Relaxed point defects in Y3SnTe2 (C2/c)

Each is one defect in a periodic cell, named by the atoms that it adds and removes. Nearby atoms may have rearranged, and its site needn't be the most stable one. Unless it was free, the lattice is the bulk crystal's, which may come from another functional.

One Y vacancy (Sn8Te16Y23), relaxed in r2SCAN+rVV10:
47
Lattice="-8.834 6.5445 -7.1223 15.1535 -13.089 -0.0057 8.834 -19.6335 7.1223" pbc="T T T"
Te 1.883 -5.461 -5.36
Sn 5.718 -7.63 -5.298
Te -5.674 3.324 -5.339
Y 10.623 -12.059 -3.577
Y 6.943 -9.779 -3.564
Y 3.28 -7.559 -3.559
Y -0.738 -5.519 -3.577
Y -0.522 -1.032 -3.543
Sn 12.014 -18.485 -1.763
Te 8.206 -16.435 -1.793
Te 11.993 -14.168 -1.784
Sn 8.192 -11.954 -1.792
Te 4.408 -9.871 -1.781
Te 0.637 -7.629 -1.782
Te 8.189 -7.587 -1.815
Sn 4.499 -5.401 -1.847
Te 0.636 -3.326 -1.787
Y 5.584 -7.548 -0.056
Y 13.166 -20.691 0.005
Y 9.55 -18.608 -0.015
Y 5.682 -16.381 -0.034
Y 13.275 -16.339 0.021
Y 1.776 -14.12 0.018
Y 9.344 -14.145 -0.033
Y 5.765 -12.06 0.029
Y 13.377 -12.062 0.044
Y 1.878 -9.831 0.036
Y 9.439 -9.786 -0.033
Y 2.037 -5.51 -0.017
Te 14.527 -22.873 1.787
Sn 10.726 -20.773 1.778
Te 6.937 -18.555 1.787
Te 14.547 -18.559 1.773
Te 10.728 -16.313 1.778
Sn 6.93 -14.24 1.786
Te 3.159 -12.006 1.779
Te 6.933 -9.755 1.783
Sn 3.162 -7.683 1.777
Y 11.893 -18.604 3.539
Y 12.018 -22.921 3.554
Y 19.541 -22.924 3.561
Y 15.885 -20.712 3.573
Y 8.205 -16.362 3.562
Y 4.486 -14.095 3.585
Te 20.825 -29.504 5.335
Te 13.248 -20.711 5.339
Sn 9.469 -18.494 5.341

One Te vacancy (Sn8Te15Y24), relaxed in r2SCAN+rVV10:
47
Lattice="-8.834 6.5445 -7.1223 15.1535 -13.089 -0.0057 8.834 -19.6335 7.1223" pbc="T T T"
Te 1.908 -5.47 -5.353
Sn 5.687 -7.709 -5.346
Te -5.672 3.321 -5.334
Y 10.646 -12.059 -3.565
Y 6.932 -9.853 -3.592
Y 3.263 -7.589 -3.557
Y -0.734 -5.514 -3.567
Y -0.517 -1.033 -3.542
Sn 12.007 -18.498 -1.774
Te 8.191 -16.388 -1.813
Te 12.017 -14.196 -1.761
Sn 8.201 -11.954 -1.796
Te 4.42 -9.874 -1.783
Te 8.19 -7.652 -1.81
Te 0.64 -7.616 -1.777
Sn 4.381 -5.402 -1.763
Te 0.634 -3.329 -1.782
Y 13.196 -20.637 0.012
Y 9.561 -18.603 -0.005
Y 5.677 -16.357 -0.006
Y 13.276 -16.397 0.022
Y 1.791 -14.133 -0.008
Y 9.369 -14.12 -0.02
Y 5.788 -12.058 0.002
Y 13.395 -12.055 0.009
Y 1.898 -9.807 0.011
Y 9.473 -9.823 -0.004
Y 5.571 -7.577 -0.023
Y 1.954 -5.5 0.044
Te 14.521 -22.842 1.776
Sn 10.741 -20.761 1.769
Te 6.944 -18.557 1.779
Te 10.726 -16.312 1.769
Sn 6.944 -14.228 1.779
Te 3.146 -12.014 1.788
Te 6.944 -9.76 1.779
Sn 3.147 -7.672 1.789
Y 15.647 -25.144 3.543
Y 11.99 -22.896 3.546
Y 15.845 -20.637 3.54
Y 11.934 -18.589 3.514
Y 19.569 -22.912 3.555
Y 8.211 -16.357 3.564
Y 4.519 -14.12 3.578
Te 13.248 -20.705 5.334
Sn 9.507 -18.491 5.32
Te 20.85 -29.477 5.365
